Relaxed crystal structures

CaF2 (I41/amd), relaxed in r2SCAN:
{"group": "I4_1/amd", "origin": 1, "cell": {"a": 4.342, "c": 11.459}, "sites": [["Ca", "4a", 0, 0, 0], ["F", "8e", 0, 0, 0.2002]]}

CaF2 (P4/mmm), relaxed in r2SCAN:
{"group": "P4/mmm", "cell": {"a": 3.698, "c": 2.98}, "sites": [["Ca", "1a", 0, 0, 0], ["F", "2e", 0, 0.5, 0.5]]}

CaF2 (Fddd), relaxed in r2SCAN:
{"group": "Fddd", "origin": 1, "cell": {"a": 10.379, "b": 3.379, "c": 8.944}, "sites": [["Ca", "8a", 0, 0, 0], ["F", "16e", 0.3532, 0, 0]]}

CaF2 (P4/nmm), relaxed in r2SCAN:
{"group": "P4/nmm", "origin": 1, "cell": {"a": 3.613, "c": 5.835}, "sites": [["Ca", "2c", 0, 0.5, 0.2373], ["F", "2a", 0, 0, 0], ["F", "2c", 0, 0.5, 0.626]]}

CaF2 (Pn-3m), relaxed in r2SCAN:
{"group": "Pn-3m", "origin": 1, "cell": {"a": 4.95}, "sites": [["Ca", "2a", 0, 0, 0], ["F", "4b", 0.25, 0.25, 0.25]]}

CaF2 (P-62m), relaxed in r2SCAN:
{"group": "P-62m", "cell": {"a": 6.008, "c": 3.489}, "sites": [["Ca", "1b", 0, 0, 0.5], ["Ca", "2c", "1/3", "2/3", 0], ["F", "3f", 0.2578, 0, 0], ["F", "3g", 0.5893, 0, 0.5]]}
